Relaxed point defects in Ge2TaNb3Te8 (P1)

Each is one defect in a periodic cell, named by the atoms that it adds and removes. Nearby atoms may have rearranged, and its site needn't be the most stable one. Unless it was free, the lattice is the bulk crystal's, which may come from another functional.

One interstitial Ge atom (Ge9Nb12Ta4Te32, charge +4), relaxed in r2SCAN+rVV10:
57
Lattice="5.4989 5.9537 -7.1986 -7.4592 5.9423 -7.1923 -5.4849 9.9208 7.1929" pbc="T T T"
Ge -1.626 11.3 -13.341
Te -2.373 8.974 -9.107
Te 0.414 10.816 -9.089
Te -2.812 12.968 -9.111
Te -5.608 14.813 -9.114
Ge -0.987 5.949 -7.194
Nb -3.494 7.187 -7.196
Ta -6.713 8.729 -7.204
Ta -0.319 8.652 -7.188
Ge -4.2 9.935 -7.223
Nb -1.681 11.178 -7.198
Nb -4.906 12.621 -7.219
Ge -0.979 13.886 -7.2
Nb -3.512 15.137 -7.211
Ta -6.763 16.566 -7.206
Nb 2.819 7.269 -7.141
Ge 2.201 9.955 -7.122
Te -2.808 5 -5.279
Te -8.843 8.992 -5.283
Te -2.379 8.987 -5.285
Te 0.39 10.845 -5.272
Te -6.058 10.861 -5.297
Te -2.837 12.94 -5.303
Te -5.6 14.8 -5.307
Te -8.82 16.917 -5.281
Te -5.958 18.664 -5.284
Te 0.766 6.886 -5.238
Te -5.531 7.104 -5.165
Te 3.489 5.076 -5.145
Te -10.932 16.747 -2.057
Te -1.933 14.722 -2.043
Te -8.219 14.94 -1.966
Te -1.485 3.139 -1.927
Te 1.389 4.882 -1.919
Te -1.855 7.018 -1.899
Te -4.618 8.882 -1.893
Te -1.374 10.939 -1.908
Te -7.822 10.955 -1.926
Te -5.054 12.81 -1.913
Te 1.412 12.802 -1.918
Te -4.651 16.824 -1.914
Ge -9.65 11.847 -0.073
Nb -10.272 14.54 -0.06
Nb -0.687 5.244 0.003
Nb -3.938 6.673 0.009
Ge 0.001 7.936 -0.005
Nb -2.542 9.19 0.017
Ta -5.768 10.636 -0.001
Ge -3.243 11.869 0.023
Nb -0.729 13.094 0.002
Nb -7.129 13.166 -0.011
Nb -3.955 14.625 -0.004
Te -1.845 7.007 1.914
Te -4.64 8.853 1.906
Te -7.846 10.979 1.891
Te -5.061 12.826 1.906
Ge -5.832 10.54 6.106

One interstitial Ge atom (Ge9Nb12Ta4Te32, charge -2), loosely relaxed in r2SCAN+rVV10:
57
Lattice="5.4989 5.9537 -7.1986 -7.4592 5.9423 -7.1923 -5.4849 9.9208 7.1929" pbc="T T T"
Ge -1.997 11.926 -14.238
Te -2.822 13.027 -9.387
Te -2.364 8.883 -9.213
Te 0.499 10.761 -9.23
Te -5.694 14.911 -9.186
Nb -1.672 11.168 -7.504
Nb -4.976 12.604 -7.505
Ge -4.232 9.931 -7.4
Nb -3.53 15.201 -7.428
Ta -0.316 8.657 -7.261
Ge -0.993 5.949 -7.152
Nb -3.548 7.214 -7.22
Ta -6.788 8.669 -7.194
Ge 2.212 9.939 -7.185
Nb 2.934 7.257 -7.059
Ta -6.707 16.555 -7.064
Ge -2.943 12.965 -6.083
Te -2.426 9.1 -5.426
Te -5.986 10.889 -5.449
Te 0.268 10.918 -5.433
Te -5.432 14.666 -5.375
Te -5.592 6.943 -5.265
Te -8.833 9.099 -5.263
Te 3.626 5.023 -5.157
Te -2.829 5.065 -5.246
Te 0.794 6.952 -5.249
Te -8.829 16.855 -5.201
Te -5.995 18.728 -5.222
Te -2.284 12.795 -3.776
Te 1.277 4.799 -2.062
Te -4.572 8.935 -1.962
Te -7.811 11.104 -1.981
Te -1.436 2.984 -1.857
Te -1.846 7.051 -1.939
Te -8.336 14.934 -1.858
Te -11.175 16.735 -1.86
Te -4.583 16.764 -1.855
Te 1.352 12.848 -1.819
Te -5.075 12.887 -1.821
Te -1.238 10.84 -1.704
Te -1.801 15.02 -1.745
Ge -6.522 7.955 -0.151
Nb -0.707 5.242 -0.057
Nb -3.962 6.673 -0.096
Ge 0.012 7.944 -0.013
Nb -2.563 9.17 0.045
Ta -5.77 10.655 -0.046
Ge -9.703 11.909 -0.003
Ge -3.212 11.888 0.06
Nb -7.17 13.174 0.061
Nb -0.674 13.151 0.139
Nb -10.412 14.608 0.064
Nb -3.916 14.626 0.102
Te -4.71 8.811 1.843
Te -7.857 10.873 1.83
Te -1.89 6.986 1.871
Te -5.085 12.769 1.941

One interstitial Ge atom (Ge9Nb12Ta4Te32, charge +3, atomic moments summing to 0.8 μB), loosely relaxed in r2SCAN+rVV10:
57
Lattice="5.4989 5.9537 -7.1986 -7.4592 5.9423 -7.1923 -5.4849 9.9208 7.1929" pbc="T T T"
Ge -1.576 11.358 -13.329
Te -2.372 8.963 -9.104
Te 0.415 10.81 -9.084
Te -2.803 12.966 -9.122
Te -5.609 14.81 -9.123
Ge -0.992 5.948 -7.188
Nb -3.526 7.177 -7.189
Ta -0.319 8.644 -7.179
Ta -6.722 8.729 -7.19
Ge -4.21 9.925 -7.236
Nb -1.683 11.171 -7.203
Nb -4.907 12.622 -7.236
Ge -0.978 13.886 -7.2
Nb -3.508 15.136 -7.221
Ta -6.77 16.558 -7.214
Nb 2.839 7.3 -7.099
Ge 2.2 9.961 -7.111
Te -2.859 4.997 -5.306
Te -8.833 9.025 -5.259
Te -2.39 8.993 -5.29
Te 0.381 10.846 -5.27
Te -6.043 10.889 -5.301
Te -2.84 12.935 -5.315
Te -5.594 14.799 -5.316
Te -8.818 16.919 -5.276
Te -5.954 18.652 -5.315
Te 3.522 5.08 -5.154
Te 0.768 6.881 -5.231
Te -5.547 7.187 -5.114
Te -1.929 14.674 -2.065
Te -10.949 16.762 -2.056
Te 1.398 12.761 -1.954
Te -8.209 14.943 -1.973
Te -1.483 3.141 -1.899
Te 1.387 4.879 -1.927
Te -1.863 7.02 -1.894
Te -4.614 8.891 -1.88
Te -1.393 10.919 -1.906
Te -7.81 10.952 -1.934
Te -5.043 12.808 -1.903
Te -4.622 16.823 -1.888
Ge -9.649 11.837 -0.093
Nb -10.292 14.494 -0.126
Nb -0.681 5.25 0.006
Nb -3.942 6.673 0.016
Ge 0 7.936 -0.008
Nb -2.542 9.19 0.031
Ta -5.767 10.643 0.005
Ge -3.235 11.883 0.039
Nb -0.715 13.092 -0.012
Nb -7.133 13.17 -0.019
Nb -3.936 14.632 0.003
Te -1.844 7.01 1.92
Te -4.646 8.855 1.916
Te -7.854 10.983 1.886
Te -5.066 12.828 1.907
Ge -5.842 10.477 6.118

One interstitial Ge atom (Ge9Nb12Ta4Te32, charge -1, atomic moments summing to 0.7 μB), relaxed in r2SCAN+rVV10:
57
Lattice="5.4989 5.9537 -7.1986 -7.4592 5.9423 -7.1923 -5.4849 9.9208 7.1929" pbc="T T T"
Ge -1.962 11.924 -14.205
Te -2.823 13.001 -9.349
Te -2.371 8.894 -9.191
Te 0.478 10.758 -9.211
Te -5.671 14.891 -9.198
Nb -1.667 11.162 -7.452
Nb -4.983 12.597 -7.468
Ge -4.237 9.924 -7.365
Nb -3.532 15.192 -7.409
Ge -1.028 13.892 -7.32
Ge -1.003 5.946 -7.155
Nb -3.548 7.213 -7.208
Ta -6.792 8.662 -7.187
Ta -0.32 8.65 -7.243
Ge 2.223 9.934 -7.193
Nb 2.916 7.263 -7.062
Ta -6.722 16.566 -7.134
Ge -2.967 12.953 -6.03
Te -2.42 9.087 -5.392
Te -6.004 10.881 -5.423
Te 0.311 10.888 -5.414
Te -5.476 14.7 -5.388
Te -2.831 5.037 -5.251
Te -8.842 9.088 -5.258
Te -8.828 16.857 -5.25
Te 3.624 5.025 -5.169
Te -5.59 6.936 -5.246
Te 0.785 6.931 -5.242
Te -6.008 18.717 -5.248
Te -2.1 12.998 -3.779
Te 1.299 4.791 -2.045
Te -1.856 7.026 -1.952
Te -4.602 8.908 -1.959
Te -7.82 11.084 -1.983
Te -1.434 2.985 -1.857
Te -8.332 14.944 -1.87
Te -11.166 16.743 -1.858
Te -4.609 16.77 -1.857
Te -1.285 10.841 -1.774
Te -5.068 12.872 -1.84
Te 1.359 12.857 -1.845
Te -1.805 15.079 -1.705
Nb -0.705 5.237 -0.054
Nb -3.962 6.664 -0.088
Ge 0.001 7.939 -0.045
Nb -2.566 9.167 0.004
Ta -5.78 10.646 -0.049
Ge -9.705 11.906 -0.019
Ge -3.225 11.884 0.04
Nb -7.165 13.169 0.037
Nb -0.68 13.158 0.108
Nb -10.407 14.602 0.055
Nb -3.927 14.621 0.099
Te -4.68 8.829 1.832
Te -7.866 10.89 1.83
Te -1.876 7.002 1.858
Te -5.09 12.762 1.931

One interstitial Ta atom (Ge8Nb12Ta5Te32, charge +1), loosely relaxed in r2SCAN+rVV10:
57
Lattice="5.4989 5.9537 -7.1986 -7.4592 5.9423 -7.1923 -5.4849 9.9208 7.1929" pbc="T T T"
Te -2.349 9.007 -9.061
Te -5.632 14.727 -9.086
Te -2.803 12.899 -9.011
Te 0.391 10.839 -8.945
Nb -3.555 7.18 -7.216
Nb 2.944 7.22 -7.169
Ge -4.234 9.878 -7.236
Nb -3.535 15.172 -7.227
Ta -6.775 16.563 -7.248
Ta -6.763 8.621 -7.149
Ta -0.289 8.648 -7.114
Ge 2.272 9.902 -7.081
Nb -4.871 12.595 -7.088
Nb -1.735 11.138 -6.999
Te -2.83 4.956 -5.36
Te -8.848 16.938 -5.351
Te -6.058 18.744 -5.378
Te 3.654 4.999 -5.319
Te -5.619 6.793 -5.291
Te 0.853 6.811 -5.28
Te -2.689 13.242 -5.291
Te -5.629 14.852 -5.303
Te -8.828 8.931 -5.225
Te -2.408 8.871 -5.222
Te 0.425 10.749 -5.156
Te -6.02 10.765 -5.206
Ta -3.563 11.059 -3.95
Te -4.605 9.097 -2.141
Te -7.869 10.97 -1.977
Te -1.442 10.959 -1.971
Te -4.958 12.812 -2.02
Te 1.382 12.802 -1.983
Te -8.303 14.972 -1.973
Te -1.827 15.02 -1.949
Te -11.111 16.83 -1.919
Te -4.62 16.869 -1.893
Te -1.392 3.08 -1.835
Te 1.382 4.897 -1.834
Te -1.942 6.958 -1.825
Ge -6.305 7.913 -0.136
Ta -5.773 10.631 -0.08
Ge -9.73 11.892 -0.101
Nb -7.138 13.148 -0.107
Nb -0.691 13.181 -0.076
Nb -10.4 14.577 -0.078
Ge -0.033 7.923 0.02
Nb -2.592 9.174 -0.023
Ge -3.233 11.901 0.017
Nb -3.897 14.618 -0.05
Ge -6.471 15.865 -0.043
Nb -0.69 5.244 0.1
Nb -3.946 6.615 0.183
Te -7.869 11.037 1.814
Te -5.073 12.816 1.832
Te -4.65 8.917 1.923
Te -1.842 7.052 1.993
Ge -5.489 9.919 7.173

One interstitial Ta atom (Ge8Nb12Ta5Te32, charge +3, atomic moments summing to 1.4 μB), relaxed in r2SCAN+rVV10:
57
Lattice="5.4989 5.9537 -7.1986 -7.4592 5.9423 -7.1923 -5.4849 9.9208 7.1929" pbc="T T T"
Te 0.41 10.897 -9.167
Te -2.37 8.983 -9.059
Te -2.834 12.983 -9.097
Te -5.618 14.813 -9.059
Nb -3.544 7.192 -7.156
Nb 2.927 7.227 -7.244
Ta -0.282 8.644 -7.191
Ta -6.801 8.663 -7.212
Ge -4.239 9.91 -7.192
Nb -1.671 11.204 -7.208
Nb -4.887 12.621 -7.166
Ge -0.992 13.896 -7.159
Nb -3.515 15.158 -7.185
Ta -6.756 16.601 -7.172
Ge -4.217 17.849 -7.203
Ge -7.371 13.923 -7.004
Te -5.79 6.815 -5.381
Te -2.877 4.958 -5.304
Te 3.661 5.048 -5.346
Te 0.875 6.871 -5.312
Te -6.052 10.802 -5.277
Te 0.439 10.853 -5.347
Te -2.797 12.953 -5.274
Te -8.84 16.963 -5.278
Te -6.074 18.789 -5.32
Te -2.344 8.952 -5.24
Te -5.57 14.852 -5.226
Ta -3.711 6.985 -3.63
Te -1.877 14.927 -1.994
Te -1.391 3.074 -1.939
Te 1.442 4.879 -1.891
Te -4.586 8.948 -1.892
Te -7.872 10.989 -1.906
Te -1.349 10.963 -1.899
Te -5.079 12.81 -1.912
Te 1.419 12.791 -1.932
Te -8.324 14.952 -1.909
Te -11.09 16.83 -1.932
Te -4.656 16.826 -1.936
Te -1.673 7.084 -1.83
Ge -0.078 15.85 -0.215
Ge -6.456 15.877 -0.053
Ge -3.222 3.979 -0.031
Nb -0.661 5.231 0
Nb -3.91 6.704 -0.045
Nb -2.505 9.22 0.027
Ta -5.797 10.661 -0.009
Ge -3.221 11.91 -0.01
Nb -7.145 13.16 0.002
Nb -0.684 13.171 -0.043
Nb -10.433 14.596 -0.04
Nb -3.924 14.608 -0.028
Te -1.427 3.057 1.873
Te -1.853 6.997 1.922
Te -4.619 8.876 1.893
Te -7.847 10.991 1.904
Te -5.047 12.811 1.892

One interstitial Ta atom (Ge8Nb12Ta5Te32, charge +5), relaxed in r2SCAN+rVV10:
57
Lattice="5.4989 5.9537 -7.1986 -7.4592 5.9423 -7.1923 -5.4849 9.9208 7.1929" pbc="T T T"
Te 0.391 10.871 -9.196
Te -5.994 10.783 -9.085
Te -2.839 12.97 -9.111
Te -5.605 14.821 -9.086
Te -2.375 8.957 -9.021
Ge -0.963 5.956 -7.204
Nb 2.926 7.221 -7.22
Ta -6.806 8.649 -7.176
Ta -0.256 8.645 -7.179
Ge -4.256 9.913 -7.193
Nb -1.666 11.2 -7.214
Nb -4.892 12.619 -7.18
Ge -1.016 13.889 -7.167
Nb -3.523 15.164 -7.2
Ta -6.758 16.593 -7.193
Ge -4.22 17.848 -7.177
Nb -3.546 7.208 -7.063
Ge -7.369 13.921 -7.041
Te 0.474 10.892 -5.383
Te 3.656 5.029 -5.317
Te -5.819 6.802 -5.295
Te 0.887 6.884 -5.281
Te -6.071 10.827 -5.283
Te -2.798 12.963 -5.287
Te -8.865 16.906 -5.323
Te -6.103 18.748 -5.297
Te -2.861 4.964 -5.205
Te -2.318 9.002 -5.196
Te -5.591 14.841 -5.247
Ta -3.653 7.118 -3.669
Te -4.667 8.967 -1.977
Te -1.871 14.933 -1.975
Te -1.379 3.033 -1.937
Te -1.612 7.015 -1.93
Te -7.895 11.024 -1.906
Te -1.326 10.998 -1.938
Te -5.107 12.846 -1.903
Te 1.439 12.835 -1.9
Te -11.077 16.809 -1.875
Te -4.671 16.813 -1.911
Te -8.341 14.967 -1.837
Ge -0.083 15.842 -0.192
Ge -3.219 3.97 -0.066
Nb -3.896 6.705 -0.126
Nb -2.5 9.22 -0.085
Nb -0.665 5.219 -0.023
Ta -5.802 10.657 -0.038
Ge -3.226 11.914 -0.041
Nb -7.154 13.164 0.046
Nb -0.686 13.173 -0.033
Nb -10.434 14.593 0.044
Nb -3.924 14.603 -0.001
Te -4.594 8.863 1.827
Te -1.442 3.078 1.88
Te -1.858 7.017 1.861
Te -7.837 10.963 1.907
Te -5.028 12.775 1.899

One interstitial Ta atom (Ge8Nb12Ta5Te32, charge -1), loosely relaxed in r2SCAN+rVV10:
57
Lattice="5.4989 5.9537 -7.1986 -7.4592 5.9423 -7.1923 -5.4849 9.9208 7.1929" pbc="T T T"
Te -5.663 14.734 -9.098
Te -2.37 8.989 -9.046
Te -6.051 10.868 -8.957
Te -2.818 12.867 -8.964
Te 0.406 10.819 -8.94
Nb -3.546 15.141 -7.25
Ta -6.78 16.563 -7.272
Nb -3.552 7.157 -7.224
Nb 2.94 7.231 -7.164
Ge -7.459 13.843 -7.178
Ta -6.772 8.613 -7.148
Ta -0.323 8.664 -7.106
Ge -4.244 9.842 -7.138
Ge 2.263 9.92 -7.083
Nb -1.843 11.124 -6.901
Nb -4.754 12.53 -6.91
Te -2.835 4.931 -5.369
Te -6.061 18.739 -5.4
Te 3.645 4.993 -5.323
Te -5.625 6.771 -5.296
Te 0.843 6.811 -5.287
Te -5.617 14.865 -5.301
Te -2.404 8.796 -5.174
Te -8.831 8.918 -5.212
Te -6.073 10.674 -5.116
Te 0.403 10.746 -5.147
Te -2.517 13.41 -5.148
Ta -3.538 11.139 -4.135
Te -4.567 9.15 -2.215
Te -4.951 12.829 -2.053
Te -7.872 10.961 -1.994
Te -1.482 10.953 -2.02
Te 1.364 12.804 -2.001
Te -8.306 14.96 -1.991
Te -1.827 15.04 -1.942
Te -11.115 16.834 -1.922
Te -4.625 16.89 -1.885
Te -1.385 3.098 -1.832
Te -1.953 6.959 -1.819
Ge -6.299 7.908 -0.162
Ta -5.759 10.629 -0.125
Ge -9.73 11.873 -0.13
Nb -7.136 13.149 -0.127
Nb -0.697 13.184 -0.085
Nb -10.406 14.568 -0.096
Nb -3.903 14.628 -0.064
Ge -6.478 15.867 -0.052
Nb -2.583 9.178 -0.048
Ge -3.231 11.9 -0.032
Ge 0.002 15.875 -0.025
Nb -0.702 5.253 0.11
Nb -3.953 6.626 0.191
Te -7.869 11.033 1.777
Te -1.394 11.008 1.826
Te -5.069 12.813 1.807
Te -4.622 8.955 1.893
Te -1.859 7.061 1.996

One interstitial Ta atom (Ge8Nb12Ta5Te32, charge -3), loosely relaxed in r2SCAN+rVV10:
57
Lattice="5.4989 5.9537 -7.1986 -7.4592 5.9423 -7.1923 -5.4849 9.9208 7.1929" pbc="T T T"
Ge -1.975 11.883 -14.36
Te -5.71 14.8 -9.166
Te -2.887 12.975 -9.093
Te 0.441 10.784 -9.035
Te -2.411 9.033 -8.905
Te -5.955 10.756 -8.852
Nb -3.585 15.195 -7.326
Ta -6.775 16.581 -7.286
Nb 2.957 7.217 -7.158
Nb -3.521 7.112 -7.092
Ta -6.811 8.624 -7.055
Ta -0.307 8.65 -7.084
Ge 2.239 9.895 -7.102
Nb -1.644 11.331 -7.115
Nb -4.802 12.65 -7.032
Ge -4.198 9.755 -6.917
Te -6.086 18.712 -5.365
Te -2.841 4.847 -5.33
Te 3.634 4.954 -5.305
Te 0.884 6.793 -5.261
Te -2.536 13.403 -5.283
Te -5.616 14.879 -5.333
Te -5.652 6.756 -5.211
Te -8.895 8.958 -5.199
Te 0.318 10.773 -5.204
Te -6.244 10.838 -5.095
Te -2.209 8.453 -4.988
Ta -3.516 10.936 -4.852
Te -4.457 9.304 -2.461
Te -7.914 11.027 -2.053
Te -1.421 10.983 -2.024
Te -5.052 12.936 -2.033
Te 1.361 12.853 -1.999
Te -8.337 14.99 -1.945
Te -1.825 15.034 -1.932
Te -4.629 16.887 -1.87
Te -1.365 3.079 -1.822
Te -1.966 6.917 -1.843
Te -11.12 16.845 -1.833
Ge -6.217 7.962 -0.364
Ta -5.735 10.632 -0.252
Nb -2.585 9.166 -0.141
Ge -9.741 11.885 -0.133
Ge -3.245 11.897 -0.128
Nb -7.154 13.145 -0.126
Nb -0.702 13.162 -0.075
Nb -3.92 14.627 -0.051
Ge -0.022 7.894 -0.038
Nb -10.433 14.562 -0.037
Ge -6.464 15.849 -0.015
Nb -0.743 5.229 0.077
Nb -3.945 6.578 0.132
Te -7.839 11.004 1.734
Te -4.634 8.941 1.778
Te -1.433 10.971 1.782
Te -5.072 12.769 1.779
Te -1.877 7.07 1.961

One interstitial Ta atom (Ge8Nb12Ta5Te32, charge +2, atomic moments summing to 2.1 μB), relaxed in r2SCAN+rVV10:
57
Lattice="5.4989 5.9537 -7.1986 -7.4592 5.9423 -7.1923 -5.4849 9.9208 7.1929" pbc="T T T"
Te 0.398 10.884 -9.2
Te -2.84 12.979 -9.105
Te -5.617 14.814 -9.06
Te -2.375 8.971 -9.041
Nb 2.924 7.23 -7.248
Ta -0.279 8.645 -7.187
Ta -6.794 8.664 -7.221
Ge -4.232 9.902 -7.164
Nb -1.674 11.203 -7.217
Nb -4.882 12.618 -7.163
Ge -0.983 13.889 -7.185
Nb -3.51 15.155 -7.186
Ta -6.755 16.602 -7.175
Ge -4.221 17.846 -7.2
Nb -3.555 7.186 -7.126
Ge -7.373 13.918 -7.007
Te 0.441 10.864 -5.366
Te -2.881 4.949 -5.296
Te 3.659 5.048 -5.346
Te -5.833 6.8 -5.348
Te 0.882 6.875 -5.304
Te -6.055 10.802 -5.273
Te -2.791 12.958 -5.281
Te -8.838 16.96 -5.28
Te -6.076 18.789 -5.314
Te -2.332 8.962 -5.208
Te -5.568 14.853 -5.23
Ta -3.722 6.965 -3.614
Te -1.878 14.928 -1.99
Te -1.385 3.077 -1.943
Te 1.442 4.886 -1.883
Te -1.631 7.101 -1.861
Te -4.578 8.958 -1.902
Te -7.877 10.993 -1.906
Te -1.348 10.966 -1.904
Te -5.083 12.814 -1.912
Te 1.414 12.796 -1.931
Te -8.326 14.956 -1.892
Te -11.081 16.831 -1.932
Te -4.658 16.824 -1.931
Ge -0.073 15.857 -0.209
Ge -3.226 3.985 -0.052
Nb -3.9 6.71 -0.078
Nb -0.665 5.231 0.01
Nb -2.498 9.22 0.017
Ta -5.799 10.661 -0.014
Ge -3.219 11.914 -0.014
Nb -7.143 13.16 0.007
Nb -0.687 13.17 -0.04
Nb -10.441 14.596 -0.031
Nb -3.931 14.613 -0.028
Ge -6.464 15.885 -0.027
Te -1.424 3.051 1.866
Te -1.861 6.996 1.921
Te -4.617 8.872 1.876
Te -7.845 10.987 1.902
Te -5.044 12.809 1.89

One interstitial Ta atom (Ge8Nb12Ta5Te32, charge -2, atomic moments summing to 0.8 μB), loosely relaxed in r2SCAN+rVV10:
57
Lattice="5.4989 5.9537 -7.1986 -7.4592 5.9423 -7.1923 -5.4849 9.9208 7.1929" pbc="T T T"
Ge -1.973 11.883 -14.366
Te -5.684 14.784 -9.165
Te -2.871 12.944 -9.07
Te 0.449 10.783 -9.025
Te -2.41 9.025 -8.903
Te -5.963 10.762 -8.857
Nb -3.575 15.196 -7.318
Ta -6.781 16.583 -7.294
Nb 2.954 7.214 -7.157
Nb -3.522 7.111 -7.093
Ta -6.805 8.622 -7.06
Ta -0.304 8.643 -7.084
Ge 2.246 9.899 -7.1
Nb -1.669 11.295 -7.078
Nb -4.851 12.684 -7.043
Ge -4.204 9.749 -6.926
Te -6.092 18.717 -5.374
Te -2.844 4.846 -5.33
Te 3.64 4.949 -5.313
Te 0.89 6.783 -5.264
Te -2.56 13.405 -5.271
Te -5.622 14.901 -5.334
Te -5.651 6.759 -5.214
Te -8.884 8.946 -5.196
Te 0.341 10.769 -5.195
Te -6.228 10.875 -5.116
Te -2.198 8.447 -4.984
Ta -3.495 10.917 -4.856
Te -4.482 9.28 -2.437
Te -7.914 11.022 -2.046
Te -1.423 10.979 -2.036
Te -5.052 12.928 -2.038
Te 1.363 12.85 -2.007
Te -8.333 14.998 -1.949
Te -1.82 15.04 -1.939
Te -4.627 16.89 -1.875
Te -1.368 3.074 -1.818
Te -1.962 6.91 -1.833
Te -11.116 16.848 -1.838
Ge -6.23 7.957 -0.338
Ta -5.745 10.637 -0.24
Nb -2.59 9.17 -0.145
Ge -9.746 11.894 -0.137
Ge -3.25 11.899 -0.136
Nb -7.15 13.154 -0.13
Nb -0.704 13.164 -0.091
Nb -3.915 14.621 -0.061
Ge -0.03 7.917 -0.035
Nb -10.43 14.564 -0.044
Ge -6.459 15.85 -0.018
Nb -0.732 5.232 0.085
Nb -3.949 6.588 0.138
Te -7.847 11.015 1.731
Te -4.635 8.945 1.788
Te -1.436 10.974 1.769
Te -5.07 12.774 1.774
Te -1.869 7.073 1.955

One interstitial Nb atom (Ge8Nb13Ta4Te32, charge +1, atomic moments summing to 1.7 μB), relaxed in r2SCAN+rVV10:
57
Lattice="5.4989 5.9537 -7.1986 -7.4592 5.9423 -7.1923 -5.4849 9.9208 7.1929" pbc="T T T"
Te 0.386 10.859 -9.188
Te -6.015 10.832 -9.074
Te -2.839 12.982 -9.097
Te -2.38 8.969 -9.046
Te -5.616 14.809 -9.05
Nb 2.927 7.228 -7.255
Ge -0.99 5.973 -7.219
Ta -0.272 8.645 -7.199
Ta -6.793 8.668 -7.222
Ge -4.229 9.9 -7.158
Nb -1.687 11.203 -7.205
Nb -4.883 12.619 -7.153
Ge -0.97 13.879 -7.19
Nb -3.499 15.146 -7.177
Ta -6.75 16.607 -7.173
Ge -4.226 17.841 -7.203
Nb -3.55 7.178 -7.131
Ge -7.381 13.918 -7.007
Te 3.656 5.05 -5.352
Te -5.84 6.801 -5.351
Te 0.444 10.866 -5.364
Te -2.877 4.94 -5.312
Te 0.879 6.871 -5.314
Te -6.057 10.798 -5.268
Te -2.796 12.962 -5.27
Te -8.827 16.965 -5.272
Te -6.076 18.8 -5.309
Te -2.324 8.976 -5.222
Te -5.565 14.853 -5.229
Nb -3.73 6.954 -3.596
Te -1.879 14.928 -1.989
Te -1.384 3.081 -1.946
Te -1.615 7.106 -1.861
Te -4.583 8.974 -1.89
Te -7.88 10.988 -1.9
Te -1.344 10.959 -1.909
Te -5.075 12.8 -1.915
Te 1.405 12.793 -1.942
Te -8.33 14.952 -1.9
Te -11.075 16.837 -1.936
Te -4.65 16.822 -1.94
Ge -0.065 15.855 -0.203
Ge -3.225 3.988 -0.054
Nb -3.907 6.721 -0.082
Nb -0.666 5.227 0.013
Nb -2.492 9.225 0.024
Ta -5.8 10.663 -0.006
Ge -3.214 11.921 -0.014
Nb -7.143 13.158 -0.004
Nb -0.69 13.165 -0.041
Nb -10.446 14.593 -0.041
Nb -3.939 14.62 -0.038
Te -1.428 3.048 1.868
Te -1.872 6.989 1.924
Te -4.613 8.877 1.881
Te -7.852 11.002 1.902
Te -5.042 12.815 1.882

One interstitial Nb atom (Ge8Nb13Ta4Te32, charge +3, atomic moments summing to 1.7 μB), relaxed in r2SCAN+rVV10:
57
Lattice="5.4989 5.9537 -7.1986 -7.4592 5.9423 -7.1923 -5.4849 9.9208 7.1929" pbc="T T T"
Te -2.372 8.983 -9.063
Te 0.403 10.882 -9.148
Te -2.832 12.983 -9.091
Te -5.619 14.81 -9.055
Nb -3.547 7.195 -7.158
Nb 2.926 7.226 -7.248
Ta -0.28 8.646 -7.196
Ta -6.802 8.661 -7.219
Ge -4.241 9.911 -7.198
Nb -1.67 11.202 -7.203
Nb -4.887 12.621 -7.163
Ge -0.992 13.896 -7.151
Nb -3.515 15.158 -7.181
Ta -6.756 16.6 -7.17
Ge -4.216 17.847 -7.207
Ge -7.372 13.923 -6.999
Te -5.799 6.809 -5.395
Te -2.872 4.946 -5.322
Te 3.663 5.05 -5.35
Te 0.874 6.87 -5.317
Te -8.882 8.992 -5.32
Te -2.336 8.969 -5.262
Te -6.05 10.797 -5.278
Te 0.444 10.852 -5.342
Te -2.799 12.952 -5.269
Te -8.84 16.967 -5.274
Te -6.072 18.789 -5.324
Te -5.567 14.853 -5.222
Nb -3.706 6.992 -3.638
Te -1.881 14.924 -1.997
Te -1.393 3.079 -1.941
Te 1.439 4.885 -1.891
Te -4.592 8.959 -1.872
Te -7.869 10.984 -1.906
Te -1.352 10.963 -1.894
Te -5.077 12.807 -1.912
Te 1.42 12.788 -1.934
Te -8.326 14.953 -1.914
Te -11.091 16.83 -1.939
Te -4.656 16.826 -1.94
Te -1.666 7.09 -1.814
Ge -0.078 15.851 -0.221
Ge -6.456 15.876 -0.06
Ge -3.22 3.978 -0.027
Nb -0.66 5.231 0.007
Nb -3.908 6.702 -0.039
Nb -2.506 9.222 0.034
Ta -5.797 10.663 0
Ge -3.222 11.912 -0.005
Nb -7.146 13.159 -0.006
Nb -0.684 13.171 -0.045
Nb -10.433 14.594 -0.045
Nb -3.925 14.608 -0.031
Te -1.853 6.996 1.927
Te -4.62 8.875 1.901
Te -7.849 10.993 1.905
Te -5.05 12.818 1.891

One interstitial Nb atom (Ge8Nb13Ta4Te32, charge -1), loosely relaxed in r2SCAN+rVV10:
57
Lattice="5.4989 5.9537 -7.1986 -7.4592 5.9423 -7.1923 -5.4849 9.9208 7.1929" pbc="T T T"
Te -5.656 14.739 -9.079
Te -2.375 9 -9.05
Te 0.415 10.819 -8.992
Te -6.045 10.861 -8.963
Te -2.832 12.875 -8.977
Ta -6.782 16.561 -7.252
Nb -3.551 7.162 -7.229
Nb 2.941 7.228 -7.181
Ta -6.775 8.617 -7.154
Ge -7.459 13.843 -7.16
Nb -3.541 15.149 -7.231
Ta -0.314 8.671 -7.135
Ge -4.242 9.852 -7.111
Ge 2.263 9.927 -7.124
Nb -1.828 11.129 -6.935
Nb -4.782 12.549 -6.936
Te -2.829 4.941 -5.367
Te -6.057 18.743 -5.384
Te 3.644 5.002 -5.323
Te -5.623 6.784 -5.3
Te 0.849 6.825 -5.302
Te -5.614 14.862 -5.286
Te -8.852 16.953 -5.347
Te -2.387 8.798 -5.198
Te -8.845 8.926 -5.23
Te 0.411 10.764 -5.188
Te -2.537 13.381 -5.166
Te -6.092 10.683 -5.134
Nb -3.542 11.112 -4.105
Te -4.573 9.101 -2.15
Te -1.465 10.948 -1.993
Te -7.869 10.96 -1.976
Te -4.959 12.808 -2.029
Te 1.369 12.796 -1.987
Te -8.307 14.955 -1.987
Te -1.381 3.09 -1.853
Te -1.824 15.027 -1.943
Te -11.114 16.833 -1.923
Te -4.623 16.879 -1.901
Te -1.915 6.973 -1.841
Ge -6.345 7.904 -0.131
Ta -5.766 10.627 -0.097
Ge -9.728 11.877 -0.108
Nb -7.133 13.15 -0.117
Nb -0.694 13.183 -0.073
Nb -10.405 14.57 -0.087
Nb -3.899 14.625 -0.064
Ge -6.474 15.87 -0.058
Nb -2.569 9.177 -0.027
Ge -3.229 11.896 -0.018
Ge 0.004 15.876 -0.027
Nb -0.705 5.251 0.093
Nb -3.956 6.651 0.132
Te -7.867 11.039 1.802
Te -5.066 12.821 1.818
Te -4.629 8.933 1.897
Te -1.88 7.045 1.983
